Relaxed structures from a DFT study of W on Ta's site in Ta2O5 (C2/c)

They can include metastable forms and reference structures, such as a clean host or a free molecule. Learned potentials proposed many of the starting structures, and made any amorphous part.

A periodic cell (O120Ta47W, charge -3, atomic moments summing to 1.8 μB), relaxed in r2SCAN:
168
Lattice="-12.8228 0 -0.0563 -3.7247 7.3006 -10.7666 -3.7247 -7.3006 -10.7666" pbc="T T T"
O -17.759 -0.417 -20.916
O -7.75 0.538 -20.149
O -10.579 -0.361 -19.543
O -13.114 0.249 -18.993
O -16.015 -0.294 -18.778
O -12.096 -2.107 -18.18
O -18.581 0.237 -18.038
Ta -16.838 1.245 -17.82
Ta -10.296 -1.18 -17.614
O -14.937 1.893 -17.554
O -8.52 -0.498 -17.502
Ta -6.788 -1.279 -17.404
Ta -13.215 1.25 -17.412
O -17.706 -2.141 -16.886
O -17.692 2.804 -16.889
O -11.265 0.339 -16.85
O -7.394 -2.767 -16.281
O -13.769 -0.287 -16.297
O -7.385 2.185 -16.274
O -16.727 0.258 -16.104
O -10.26 -2.184 -16.05
O -10.252 2.703 -16.02
O -12.762 -2.806 -15.503
O -12.777 2.096 -15.501
O -6.426 -0.389 -15.441
Ta -17.307 -1.151 -15.027
Ta -17.333 3.611 -14.966
Ta -10.882 -3.679 -14.925
O -15.565 -1.965 -14.868
Ta -10.938 1.196 -14.94
O -9.122 -4.392 -14.803
O -9.163 0.493 -14.825
O -15.556 2.923 -14.836
Ta -7.326 -3.684 -14.679
Ta -13.796 -1.29 -14.73
Ta -7.379 1.179 -14.736
Ta -13.794 3.656 -14.733
O -11.944 -0.344 -14.197
O -5.533 2.079 -14.157
O -11.92 4.505 -14.18
O -5.537 -2.785 -14.144
O -14.424 -4.61 -13.648
O -8.048 -2.176 -13.598
O -14.462 0.251 -13.638
O -8.039 2.695 -13.595
O -14.414 5.139 -13.613
O -17.313 -5.13 -13.382
O -10.889 -2.704 -13.365
O -17.345 -0.267 -13.382
O -17.335 4.581 -13.382
O -10.928 2.147 -13.349
O -7.005 -4.534 -12.771
O -13.399 -2.085 -12.826
O -7.031 0.347 -12.771
O -13.431 2.768 -12.812
O -7.016 5.212 -12.775
Ta -11.63 -1.203 -12.28
Ta -11.57 -6.058 -12.229
Ta -5.149 -3.594 -12.222
O -9.823 -0.488 -12.17
Ta -5.18 1.214 -12.221
O -16.23 1.937 -12.171
Ta -11.575 3.65 -12.242
Ta -5.162 6.081 -12.212
O -9.785 -5.364 -12.145
O -16.209 -2.914 -12.149
Ta -14.455 1.226 -12.078
O -9.806 4.366 -12.14
Ta -8.018 -6.065 -12.012
Ta -14.473 -3.754 -11.97
Ta -8.07 -1.197 -12.037
Ta -8.025 3.662 -12.034
Ta -14.447 6.134 -12.02
O -12.516 -4.49 -11.519
O -6.184 -2.076 -11.457
O -12.61 0.355 -11.501
O -6.198 2.772 -11.47
O -12.591 5.183 -11.51
O -15.125 4.575 -10.97
O -15.037 -5.144 -10.913
O -8.694 -2.69 -10.915
O -15.118 -0.26 -10.946
O -8.711 2.162 -10.918
O -8.695 7.024 -10.932
O -11.55 -7.051 -10.679
O -5.175 -4.595 -10.66
O -11.55 -2.11 -10.678
O -11.578 2.696 -10.662
O -5.174 0.273 -10.63
O -5.163 5.123 -10.636
O -7.691 -5.207 -10.118
O -14.062 -2.743 -10.13
O -7.688 -0.344 -10.096
O -14.095 2.075 -10.131
O -7.681 4.519 -10.094
Ta -12.164 -3.607 -9.559
Ta -12.257 1.196 -9.553
Ta -12.261 6.038 -9.575
Ta -5.731 -6.14 -9.546
O -10.428 -4.38 -9.457
Ta -5.833 -1.239 -9.532
O -10.48 0.485 -9.452
Ta -5.856 3.633 -9.516
O -10.461 5.336 -9.467
O -4.06 -1.944 -9.423
Ta -15.098 -1.247 -9.382
Ta -8.706 1.19 -9.352
O -4.082 2.902 -9.439
Ta -15.13 3.616 -9.398
Ta -8.657 -3.692 -9.35
Ta -8.713 6.088 -9.34
W -14.947 -6.115 -9.169
O -13.176 -5.119 -8.956
O -6.856 -2.773 -8.781
O -13.27 -0.34 -8.807
O -6.866 2.078 -8.782
O -13.284 4.484 -8.812
O -9.369 -2.154 -8.243
O -2.961 0.269 -8.215
O -9.376 2.693 -8.24
O -2.996 5.086 -8.233
O -2.92 -4.596 -8.145
O -5.852 -5.135 -7.953
O -12.213 -2.665 -7.959
O -5.844 -0.269 -7.961
O -12.259 2.152 -7.982
O -5.851 4.581 -7.947
O -8.388 -4.523 -7.412
O -14.754 -2.055 -7.439
O -8.352 0.345 -7.412
O -14.771 2.759 -7.443
Ta -6.519 -3.68 -6.857
Ta -12.911 -1.204 -6.856
Ta -12.945 3.668 -6.866
Ta -6.511 1.228 -6.838
O -11.16 4.363 -6.773
O -4.777 -2.903 -6.749
Ta -9.365 -1.211 -6.669
O -11.14 -0.477 -6.746
O -4.736 1.932 -6.742
Ta -9.39 3.651 -6.662
Ta -2.99 -3.594 -6.625
Ta -2.958 1.22 -6.64
O -7.547 -2.095 -6.096
O -13.946 0.346 -6.116
O -7.53 2.765 -6.103
O -10.065 -2.699 -5.551
O -10.043 2.142 -5.571
O -3.637 -0.281 -5.53
O -12.925 -2.161 -5.28
O -6.503 0.258 -5.273
O -12.919 2.679 -5.304
O -2.616 -2.765 -4.67
O -9.016 -0.349 -4.718
O -2.612 2.068 -4.692
Ta -7.201 -1.242 -4.159
Ta -13.588 1.192 -4.174
O -5.412 -1.943 -4.053
O -11.815 0.478 -4.076
Ta -10.049 1.217 -3.965
Ta -3.647 -1.229 -3.944
O -1.785 -0.351 -3.374
O -8.185 2.076 -3.426
O -4.287 0.27 -2.835
O -7.181 -0.275 -2.593
O -9.684 0.349 -2.035
O -12.496 -0.491 -1.408
O -2.448 0.328 -0.691

A periodic cell (O120Ta47W, charge -2, atomic moments summing to 2.7 μB), relaxed in r2SCAN:
168
Lattice="-12.8228 0 -0.0563 -3.7247 7.3006 -10.7666 -3.7247 -7.3006 -10.7666" pbc="T T T"
O -17.756 -0.401 -20.922
O -7.805 0.529 -20.204
O -10.59 -0.363 -19.535
O -13.103 0.259 -18.993
O -15.982 -0.269 -18.746
O -12.08 -2.098 -18.176
O -18.48 0.324 -18.132
Ta -10.245 -1.191 -17.607
Ta -16.667 1.232 -17.635
O -8.469 -0.489 -17.505
O -14.879 1.927 -17.508
Ta -6.699 -1.203 -17.414
Ta -13.107 1.229 -17.422
O -17.666 -2.093 -16.886
O -11.253 0.344 -16.853
O -17.659 2.781 -16.875
O -7.351 -2.708 -16.292
O -13.754 -0.278 -16.297
O -7.356 2.168 -16.279
O -16.646 0.267 -16.051
O -10.243 -2.172 -16.039
O -10.241 2.695 -16.019
O -12.749 -2.796 -15.496
O -6.344 -0.355 -15.457
O -12.753 2.089 -15.481
Ta -10.903 -3.672 -14.915
Ta -17.317 -1.231 -14.948
Ta -10.913 1.198 -14.911
Ta -17.325 3.63 -14.939
O -9.126 -4.382 -14.828
O -15.548 -1.954 -14.849
O -9.135 0.488 -14.816
O -15.548 2.929 -14.831
Ta -7.351 -3.672 -14.721
Ta -13.769 -1.264 -14.725
Ta -7.358 1.192 -14.726
Ta -13.776 3.646 -14.734
O -5.519 -2.778 -14.153
O -11.928 -0.348 -14.178
O -11.913 4.507 -14.171
O -5.515 2.083 -14.14
O -14.428 -4.603 -13.663
O -8.029 -2.169 -13.611
O -14.445 0.259 -13.631
O -8.024 2.697 -13.599
O -14.407 5.132 -13.607
O -17.322 -5.132 -13.376
O -17.325 -0.272 -13.37
O -17.326 4.597 -13.365
O -10.894 -2.71 -13.349
O -10.906 2.153 -13.333
O -7.014 -4.524 -12.79
O -13.404 -2.095 -12.811
O -7.013 0.342 -12.771
O -13.416 2.769 -12.799
O -7.011 5.213 -12.774
Ta -11.576 -6.064 -12.226
Ta -5.166 -3.621 -12.198
O -16.229 -2.911 -12.165
Ta -11.613 -1.221 -12.234
Ta -5.17 1.227 -12.2
O -16.217 1.935 -12.157
Ta -11.575 3.662 -12.224
Ta -5.164 6.104 -12.195
O -9.797 -5.356 -12.148
O -9.817 -0.503 -12.146
Ta -14.439 1.227 -12.066
O -9.798 4.371 -12.131
Ta -8.027 -6.059 -12.032
Ta -14.479 -3.719 -12.015
Ta -8.047 -1.201 -12.041
Ta -8.023 3.67 -12.036
Ta -14.442 6.132 -12.027
O -12.553 -4.519 -11.486
O -6.192 -2.081 -11.459
O -12.601 0.346 -11.484
O -6.184 2.776 -11.459
O -12.582 5.195 -11.497
O -15.078 -5.129 -10.964
O -15.115 4.586 -10.957
O -8.701 -2.698 -10.921
O -15.106 -0.27 -10.944
O -8.695 2.16 -10.923
O -8.696 7.031 -10.927
O -11.546 -7.037 -10.666
O -11.573 -2.154 -10.653
O -11.575 2.696 -10.652
O -5.184 -4.589 -10.638
O -5.171 0.266 -10.628
O -5.169 5.131 -10.627
O -7.702 -5.204 -10.112
O -14.082 -2.772 -10.112
O -7.684 -0.349 -10.094
O -14.09 2.083 -10.12
O -7.679 4.517 -10.093
Ta -12.268 6.072 -9.555
Ta -5.801 -6.132 -9.53
Ta -12.238 -3.667 -9.538
Ta -5.84 -1.248 -9.519
Ta -12.25 1.192 -9.542
Ta -5.84 3.631 -9.513
O -10.47 5.354 -9.457
O -10.465 -4.378 -9.443
Ta -8.691 -3.683 -9.355
O -4.062 -1.946 -9.422
Ta -15.104 -1.25 -9.38
O -10.474 0.486 -9.447
Ta -8.699 1.193 -9.354
O -4.066 2.919 -9.422
Ta -15.11 3.63 -9.385
Ta -8.707 6.07 -9.353
W -15.053 -6.107 -9.293
O -13.222 -5.187 -8.805
O -6.857 -2.779 -8.777
O -13.265 -0.346 -8.803
O -6.857 2.083 -8.779
O -13.272 4.506 -8.801
O -2.951 -4.604 -8.18
O -9.365 -2.164 -8.236
O -2.954 0.266 -8.212
O -9.368 2.699 -8.245
O -2.961 5.128 -8.218
O -12.234 -2.692 -7.964
O -5.841 -0.27 -7.954
O -12.253 2.16 -7.973
O -5.852 -5.137 -7.943
O -5.838 4.59 -7.941
O -8.372 -4.528 -7.407
O -14.75 -2.072 -7.438
O -8.348 0.345 -7.411
O -14.765 2.774 -7.435
Ta -12.915 -1.208 -6.856
Ta -12.925 3.671 -6.862
Ta -6.501 -3.662 -6.842
O -11.139 -0.489 -6.756
Ta -6.509 1.228 -6.832
O -11.148 4.372 -6.765
O -4.748 -2.921 -6.738
Ta -9.363 -1.208 -6.663
O -4.732 1.935 -6.739
Ta -9.374 3.661 -6.67
Ta -2.962 -3.628 -6.646
Ta -2.954 1.228 -6.643
O -7.532 -2.095 -6.091
O -13.939 0.346 -6.117
O -7.525 2.774 -6.1
O -10.032 2.15 -5.572
O -10.048 -2.701 -5.546
O -3.626 -0.275 -5.529
O -12.923 -2.163 -5.279
O -6.505 0.262 -5.266
O -12.926 2.696 -5.294
O -2.608 -2.773 -4.675
O -9.017 -0.349 -4.721
O -2.613 2.082 -4.698
Ta -13.591 1.194 -4.172
O -5.405 -1.945 -4.052
Ta -7.19 -1.245 -4.15
O -11.819 0.484 -4.084
Ta -3.634 -1.236 -3.954
Ta -10.047 1.211 -3.976
O -1.787 -0.347 -3.374
O -8.189 2.083 -3.419
O -4.296 0.266 -2.84
O -7.18 -0.273 -2.587
O -9.686 0.351 -2.04
O -12.492 -0.486 -1.408
O -2.467 0.34 -0.704

A periodic cell (O120Ta47W, atomic moments summing to 0.9 μB), relaxed in r2SCAN:
168
Lattice="-12.8228 0 -0.0563 -3.7247 7.3006 -10.7666 -3.7247 -7.3006 -10.7666" pbc="T T T"
O -17.818 -0.365 -20.893
O -7.761 0.515 -20.162
O -10.577 -0.354 -19.542
O -13.085 0.276 -19.011
O -15.982 -0.265 -18.74
O -12.078 -2.087 -18.177
O -18.493 0.363 -18.25
Ta -10.235 -1.197 -17.6
Ta -16.631 1.241 -17.63
O -8.456 -0.493 -17.506
O -14.864 1.952 -17.537
Ta -6.679 -1.195 -17.421
Ta -13.083 1.249 -17.447
O -17.662 -2.08 -16.896
O -11.251 0.35 -16.861
O -17.659 2.777 -16.89
O -7.344 -2.696 -16.3
O -13.764 -0.26 -16.338
O -7.346 2.165 -16.3
O -16.65 0.27 -16.067
O -10.238 -2.162 -16.029
O -10.234 2.705 -16.029
O -12.748 -2.774 -15.492
O -6.331 -0.341 -15.477
O -12.747 2.092 -15.494
Ta -10.904 -3.666 -14.913
Ta -17.316 -1.234 -14.945
Ta -10.904 1.208 -14.915
Ta -17.317 3.632 -14.944
O -9.126 -4.367 -14.821
O -15.537 -1.935 -14.849
Ta -13.763 -1.222 -14.774
O -9.129 0.496 -14.822
O -15.54 2.928 -14.85
Ta -13.767 3.641 -14.751
Ta -7.347 -3.665 -14.731
Ta -7.351 1.201 -14.732
O -11.922 -0.342 -14.177
O -11.92 4.523 -14.174
O -5.504 -2.778 -14.148
O -5.51 2.088 -14.149
O -14.432 -4.609 -13.61
O -8.014 -2.162 -13.615
O -14.429 0.269 -13.644
O -8.019 2.701 -13.612
O -14.428 5.133 -13.626
O -17.313 -5.136 -13.374
O -17.315 -0.267 -13.377
O -17.32 4.599 -13.375
O -10.908 -2.694 -13.346
O -10.906 2.168 -13.342
O -6.999 -4.518 -12.784
O -13.418 -2.079 -12.815
O -7 0.346 -12.784
O -13.414 2.778 -12.807
O -7.006 5.212 -12.782
Ta -11.571 -6.071 -12.231
Ta -5.16 -3.64 -12.197
Ta -11.557 -1.183 -12.232
Ta -5.162 1.238 -12.202
O -16.207 1.94 -12.166
Ta -11.576 3.674 -12.225
Ta -5.166 6.101 -12.199
O -9.797 -5.357 -12.137
Ta -14.391 -3.591 -12.079
O -16.191 -2.958 -12.141
O -9.786 -0.483 -12.135
Ta -14.431 1.236 -12.074
O -9.798 4.376 -12.136
Ta -14.445 6.114 -12.054
Ta -8.019 -6.061 -12.04
Ta -8.011 -1.198 -12.044
Ta -8.023 3.67 -12.043
O -12.601 -4.518 -11.49
O -6.171 -2.088 -11.463
O -12.588 0.349 -11.494
O -6.181 2.78 -11.463
O -12.593 5.214 -11.488
O -15.096 -0.273 -10.96
O -15.112 4.587 -10.958
O -15.067 -5.158 -10.886
O -8.685 -2.699 -10.933
O -8.691 2.165 -10.926
O -8.691 7.035 -10.927
O -11.58 -7.024 -10.66
O -11.581 -2.162 -10.671
O -11.578 2.704 -10.658
O -5.154 -4.61 -10.636
O -5.164 0.271 -10.635
O -5.169 5.134 -10.63
O -7.668 -5.205 -10.102
O -14.089 -2.787 -10.127
O -7.672 -0.345 -10.098
O -14.088 2.082 -10.127
O -7.68 4.52 -10.096
Ta -5.811 -6.124 -9.514
O -10.461 -4.371 -9.458
Ta -12.235 -3.665 -9.542
Ta -5.832 -1.232 -9.515
O -10.47 0.492 -9.453
Ta -12.245 1.199 -9.544
Ta -5.838 3.632 -9.514
O -10.478 5.373 -9.456
Ta -12.268 6.07 -9.546
W -15.078 -6.069 -9.366
Ta -8.683 -3.669 -9.366
O -4.056 -1.94 -9.425
Ta -15.104 -1.231 -9.386
Ta -8.693 1.198 -9.359
O -4.064 2.922 -9.422
Ta -15.109 3.626 -9.39
Ta -8.702 6.066 -9.36
O -13.252 -5.207 -8.811
O -6.849 -2.774 -8.783
O -13.262 -0.346 -8.81
O -6.855 2.088 -8.777
O -13.271 4.516 -8.805
O -2.968 -4.608 -8.217
O -9.358 -2.163 -8.248
O -2.952 0.269 -8.217
O -9.365 2.7 -8.239
O -2.958 5.13 -8.214
O -12.239 -2.697 -7.975
O -12.249 2.165 -7.974
O -5.848 -5.137 -7.947
O -5.835 -0.263 -7.947
O -5.841 4.597 -7.944
O -8.352 -4.512 -7.416
O -14.755 -2.086 -7.448
O -8.347 0.347 -7.411
O -14.761 2.778 -7.439
Ta -12.915 -1.195 -6.86
Ta -12.92 3.669 -6.861
Ta -6.496 -3.634 -6.838
O -11.139 -0.491 -6.766
Ta -6.508 1.238 -6.829
O -11.143 4.375 -6.766
Ta -2.95 -3.631 -6.653
O -4.73 -2.921 -6.745
Ta -9.362 -1.201 -6.678
O -4.731 1.943 -6.736
Ta -9.368 3.671 -6.673
Ta -2.955 1.238 -6.646
O -7.523 -2.085 -6.095
O -13.936 0.348 -6.122
O -7.526 2.783 -6.09
O -10.035 -2.698 -5.556
O -3.623 -0.267 -5.531
O -10.037 2.171 -5.546
O -12.922 -2.164 -5.294
O -6.51 0.272 -5.261
O -12.925 2.705 -5.292
O -2.61 -2.779 -4.702
O -9.02 -0.344 -4.727
O -2.609 2.088 -4.7
Ta -7.179 -1.239 -4.151
Ta -13.59 1.197 -4.176
O -5.402 -1.939 -4.055
O -11.813 0.495 -4.081
Ta -3.626 -1.234 -3.962
Ta -10.034 1.193 -3.986
O -1.785 -0.345 -3.383
O -8.198 2.093 -3.408
O -4.292 0.269 -2.842
O -7.183 -0.268 -2.58
O -9.694 0.35 -2.037
O -12.494 -0.484 -1.4
O -2.456 0.345 -0.696

A periodic cell (O50Ta19W, charge +1), relaxed in HSE06:
70
Lattice="6.4114 -7.3006 0.0282 -7.7548 -2.4335 5.341 -5.068 -7.3006 -5.3974" pbc="T T T"
Ta -0.807 -13.378 -4.129
Ta -3.629 -10.941 -3.968
O -5.337 -6.728 -4.047
W -3.63 -6.091 -3.946
O -1.779 -14.933 -3.376
O -1.786 -10.068 -3.372
O 2.163 -11.956 -2.801
O -4.288 -9.479 -2.826
O -0.779 -12.423 -2.58
O -7.201 -9.995 -2.601
O -0.781 -7.559 -2.573
O -3.29 -6.957 -2.063
O -3.279 -11.829 -2.032
O 3.129 -9.411 -2.004
Ta -7.854 -8.514 -1.47
Ta -1.427 -10.919 -1.435
O 0.354 -10.267 -1.351
O -6.077 -7.827 -1.377
Ta -1.429 -6.077 -1.439
Ta -4.259 -13.324 -1.29
O -6.063 -12.721 -1.348
Ta -4.3 -8.506 -1.273
Ta 2.12 -6.071 -1.257
O 0.34 -5.387 -1.346
Ta 2.133 -10.938 -1.231
O -2.485 -14.273 -0.691
O -8.882 -11.818 -0.707
O -2.453 -9.394 -0.699
O 3.96 -6.965 -0.663
O -2.451 -4.532 -0.693
O -4.952 -10.005 -0.153
O -4.951 -5.139 -0.154
O -4.955 -14.888 -0.056
O 1.458 -7.549 -0.106
O 1.46 -2.672 -0.115
O -7.859 -14.346 0.083
O -1.47 -11.914 0.103
O -7.896 -9.473 0.09
O -1.467 -7.042 0.108
O -1.459 -2.17 0.119
O -3.961 -2.778 0.645
O -3.965 -12.524 0.657
O -10.422 -10.005 0.69
O -3.957 -7.643 0.652
O 2.473 -5.202 0.7
Ta -8.505 -10.974 1.223
Ta -2.115 -8.534 1.248
Ta -8.522 -6.103 1.213
Ta -2.106 -3.67 1.244
O -6.745 -11.649 1.32
O -0.336 -9.213 1.332
O -6.748 -6.783 1.305
O -0.33 -4.347 1.343
Ta -4.96 -10.961 1.408
Ta 1.438 -8.529 1.434
Ta -4.966 -6.105 1.401
O -9.573 -7.656 1.948
O -3.131 -10.076 1.988
O -3.136 -5.2 1.997
O -5.629 -9.481 2.539
O -5.645 -4.605 2.528
O 0.779 -7.065 2.604
O -2.13 -7.554 2.794
O -8.543 -5.137 2.765
O -4.626 -6.96 3.347
O -4.629 -2.099 3.347
Ta -2.783 -10.944 3.928
Ta -2.786 -6.069 3.928
O -1.01 -10.257 4.026
Ta -5.641 -3.639 4.063

A periodic cell (O50Ta19W, net moment 1 μB), relaxed in HSE06:
70
Lattice="6.4114 -7.3006 0.0282 -7.7548 -2.4335 5.341 -5.068 -7.3006 -5.3974" pbc="T T T"
Ta -0.745 -13.421 -4.123
Ta -3.626 -10.961 -3.98
O -5.394 -6.762 -4.03
W -3.603 -6.063 -3.938
O -1.789 -14.944 -3.372
O -1.795 -10.075 -3.376
O 2.107 -11.922 -2.789
O -4.289 -9.481 -2.829
O -0.803 -12.426 -2.57
O -7.193 -9.997 -2.599
O -0.787 -7.559 -2.574
O -3.286 -6.949 -2.064
O -3.298 -11.828 -2.029
O 3.129 -9.399 -2.005
Ta -1.419 -10.934 -1.452
Ta -7.849 -8.511 -1.472
O -6.074 -7.827 -1.37
Ta -1.426 -6.071 -1.444
Ta -4.258 -13.331 -1.287
O -6.061 -12.727 -1.345
O 0.339 -10.249 -1.346
Ta -4.292 -8.504 -1.283
O 0.342 -5.386 -1.34
Ta 2.124 -10.94 -1.249
Ta 2.124 -6.066 -1.24
O -2.47 -14.262 -0.69
O -8.866 -11.836 -0.719
O -2.458 -9.389 -0.704
O 3.952 -6.965 -0.659
O -2.456 -4.531 -0.694
O -4.951 -9.996 -0.151
O -4.925 -14.894 -0.075
O 1.454 -7.555 -0.104
O -4.956 -5.124 -0.142
O 1.443 -2.707 -0.135
O -7.864 -14.354 0.083
O -1.471 -11.902 0.107
O -7.873 -9.465 0.086
O -1.462 -7.039 0.104
O -1.461 -2.173 0.111
O -10.373 -10.1 0.626
O -3.966 -12.517 0.663
O -3.955 -7.633 0.651
O 2.459 -5.201 0.691
O -3.956 -2.772 0.663
Ta -8.548 -10.96 1.207
Ta -2.122 -8.534 1.239
Ta -8.52 -6.093 1.215
Ta -2.115 -3.669 1.244
O -6.756 -11.633 1.304
O -0.34 -9.208 1.334
O -6.744 -6.772 1.31
O -0.339 -4.347 1.342
Ta -4.981 -10.957 1.407
Ta 1.442 -8.534 1.438
Ta -4.968 -6.087 1.414
O -3.135 -10.07 1.989
O -9.528 -7.635 1.963
O -3.122 -5.204 1.996
O -5.631 -9.478 2.55
O 0.777 -7.063 2.602
O -5.62 -4.612 2.555
O -2.127 -7.558 2.788
O -8.534 -5.123 2.769
O -4.619 -6.97 3.346
O -4.625 -2.098 3.349
Ta -2.787 -10.942 3.926
Ta -2.784 -6.078 3.934
O -1.014 -10.25 4.019
Ta -5.648 -3.622 4.105

A periodic cell (O50Ta19W, charge -1, net moment 2 μB), relaxed in HSE06:
70
Lattice="6.4114 -7.3006 0.0282 -7.7548 -2.4335 5.341 -5.068 -7.3006 -5.3974" pbc="T T T"
Ta -0.74 -13.433 -4.134
O -5.427 -6.737 -4.06
Ta -3.631 -10.99 -3.953
W -3.567 -6.068 -3.897
O -1.787 -14.961 -3.375
O -1.799 -10.071 -3.379
O 2.112 -11.914 -2.777
O -4.299 -9.488 -2.823
O -0.797 -12.425 -2.573
O -7.189 -9.999 -2.602
O -0.781 -7.555 -2.58
O -3.301 -11.842 -2.022
O 3.128 -9.393 -1.999
O -3.268 -6.98 -2.011
Ta -1.448 -10.96 -1.466
Ta -7.853 -8.503 -1.472
Ta -1.443 -6.067 -1.451
O -6.08 -12.698 -1.361
O 0.321 -10.251 -1.35
O -6.073 -7.821 -1.375
Ta -4.296 -8.509 -1.282
O 0.337 -5.389 -1.338
Ta -4.313 -13.413 -1.244
Ta 2.104 -10.927 -1.242
Ta 2.115 -6.069 -1.237
O -2.429 -14.257 -0.697
O -8.859 -11.835 -0.724
O -2.463 -9.393 -0.696
O 3.948 -6.963 -0.669
O -2.459 -4.531 -0.698
O -4.913 -14.877 -0.152
O -4.958 -9.992 -0.139
O 1.457 -7.573 -0.124
O -4.96 -5.117 -0.134
O 1.446 -2.699 -0.104
O -7.881 -14.337 0.08
O -1.457 -11.894 0.112
O -7.85 -9.474 0.079
O -1.451 -7.037 0.105
O -1.461 -2.17 0.109
O -10.329 -10.108 0.613
O -3.955 -12.501 0.673
O -3.958 -7.631 0.66
O 2.434 -5.204 0.677
O -3.954 -2.772 0.666
Ta -8.549 -10.963 1.205
Ta -2.12 -8.535 1.227
Ta -8.519 -6.084 1.212
Ta -2.128 -3.664 1.24
O -6.749 -11.642 1.303
O -0.341 -9.212 1.339
O -6.739 -6.77 1.314
O -0.35 -4.348 1.331
Ta -4.978 -10.964 1.41
Ta 1.439 -8.518 1.449
Ta -4.97 -6.085 1.422
O -3.131 -10.065 1.993
O -9.478 -7.615 1.961
O -3.124 -5.202 1.99
O -5.63 -9.475 2.547
O 0.786 -7.043 2.554
O -5.614 -4.618 2.576
O -2.129 -7.555 2.779
O -8.526 -5.112 2.772
O -4.623 -6.971 3.343
O -4.627 -2.099 3.347
Ta -2.791 -10.939 3.923
Ta -2.79 -6.075 3.932
O -1.016 -10.248 4.019
Ta -5.653 -3.617 4.133

A periodic cell (O50Ta19W, charge -2, net moment 3 μB), relaxed in HSE06:
70
Lattice="6.4114 -7.3006 0.0282 -7.7548 -2.4335 5.341 -5.068 -7.3006 -5.3974" pbc="T T T"
Ta -0.719 -13.438 -4.149
O -5.434 -6.765 -4.073
Ta -3.634 -11.001 -3.936
W -3.556 -6.099 -3.85
O -1.785 -14.96 -3.377
O -1.795 -10.073 -3.388
O 2.12 -11.898 -2.754
O -4.301 -9.48 -2.829
O -0.779 -12.432 -2.578
O -7.184 -9.995 -2.608
O -0.792 -7.553 -2.595
O -3.285 -11.823 -2.038
O 3.14 -9.376 -1.998
O -3.278 -6.988 -1.925
Ta -1.463 -10.982 -1.481
Ta -7.857 -8.498 -1.475
Ta -1.477 -6.073 -1.463
O -6.097 -12.664 -1.387
O 0.305 -10.246 -1.358
O -6.077 -7.819 -1.372
Ta -4.305 -8.52 -1.271
O 0.324 -5.402 -1.34
Ta -4.348 -13.458 -1.213
Ta 2.088 -10.921 -1.243
Ta 2.099 -6.063 -1.234
O -2.415 -14.254 -0.694
O -8.85 -11.843 -0.735
O -2.462 -9.398 -0.689
O 3.948 -6.959 -0.674
O -2.456 -4.524 -0.694
O -4.937 -14.838 -0.175
O -4.96 -9.991 -0.126
O 1.461 -7.579 -0.129
O -4.966 -5.114 -0.124
O 1.446 -2.704 -0.101
O -7.876 -14.336 0.075
O -1.45 -11.895 0.112
O -7.831 -9.475 0.072
O -1.44 -7.035 0.109
O -1.458 -2.165 0.106
O -10.291 -10.134 0.578
O -3.948 -12.493 0.672
O -3.96 -7.635 0.674
O 2.423 -5.204 0.667
O -3.951 -2.764 0.677
Ta -8.553 -10.963 1.19
Ta -2.115 -8.533 1.215
Ta -8.513 -6.08 1.213
Ta -2.133 -3.658 1.235
O -6.743 -11.651 1.298
O -0.339 -9.217 1.34
O -6.738 -6.775 1.321
O -0.354 -4.345 1.325
Ta -4.981 -10.972 1.423
Ta -4.97 -6.082 1.428
Ta 1.438 -8.507 1.458
O -3.125 -10.062 1.994
O -9.473 -7.595 1.96
O -3.122 -5.206 1.984
O -5.635 -9.478 2.549
O 0.784 -7.036 2.539
O -5.606 -4.615 2.573
O -2.127 -7.559 2.776
O -8.514 -5.103 2.773
O -4.631 -6.974 3.344
O -4.621 -2.096 3.346
Ta -2.79 -10.932 3.918
Ta -2.779 -6.074 3.921
O -1.011 -10.242 4.017
Ta -5.655 -3.625 4.146

A periodic cell (O50Ta19W, charge -3, net moment 2 μB), relaxed in HSE06:
70
Lattice="6.4114 -7.3006 0.0282 -7.7548 -2.4335 5.341 -5.068 -7.3006 -5.3974" pbc="T T T"
Ta -0.659 -13.459 -4.158
O -5.375 -6.753 -4.002
Ta -3.641 -11.026 -3.938
W -3.438 -6.098 -3.723
O -1.77 -14.956 -3.378
O -1.807 -10.083 -3.408
O -4.338 -9.524 -2.838
O 2.16 -11.886 -2.715
O -0.773 -12.423 -2.601
O -7.19 -10 -2.628
O -0.812 -7.581 -2.619
O -3.283 -11.834 -2.046
O 3.152 -9.371 -1.971
O -3.385 -7.066 -1.848
Ta -1.644 -6.053 -1.658
Ta -1.47 -10.97 -1.522
Ta -7.883 -8.499 -1.486
O -6.09 -12.686 -1.372
O 0.291 -10.218 -1.381
O -6.111 -7.828 -1.372
O 0.296 -5.416 -1.391
Ta -4.373 -8.594 -1.26
Ta -4.343 -13.472 -1.159
Ta 2.071 -10.895 -1.212
Ta 2.012 -6.027 -1.219
O -2.39 -14.233 -0.72
O -8.845 -11.857 -0.735
O -2.497 -9.439 -0.694
O -2.483 -4.502 -0.698
O 3.98 -6.954 -0.647
O -4.893 -14.84 -0.095
O -5.012 -10.026 -0.107
O 1.456 -7.572 -0.114
O -4.977 -5.094 -0.11
O 1.439 -2.716 -0.101
O -7.857 -14.343 0.079
O -1.405 -11.87 0.082
O -7.831 -9.492 0.062
O -1.505 -7.057 0.059
O -1.449 -2.159 0.095
O -10.288 -10.138 0.595
O -3.92 -12.464 0.669
O -4.011 -7.661 0.693
O 2.42 -5.212 0.663
O -3.959 -2.754 0.683
Ta -2.081 -8.452 1.132
Ta -8.518 -10.987 1.169
Ta -8.447 -6.009 1.203
Ta -2.117 -3.649 1.202
O -6.724 -11.671 1.331
O -0.328 -9.221 1.331
O -6.707 -6.768 1.315
O -0.357 -4.374 1.315
Ta -4.942 -6.086 1.436
Ta -4.954 -10.954 1.479
Ta 1.429 -8.499 1.471
O -9.42 -7.53 1.813
O -3.134 -10.06 2.007
O -3.114 -5.204 1.98
O -5.646 -9.484 2.573
O 0.782 -7.049 2.58
O -5.606 -4.606 2.585
O -2.125 -7.558 2.77
O -8.478 -5.071 2.781
O -4.636 -6.961 3.352
O -4.622 -2.097 3.352
Ta -2.777 -10.887 3.904
Ta -2.774 -6.106 3.904
O -0.994 -10.219 4.045
Ta -5.652 -3.638 4.167
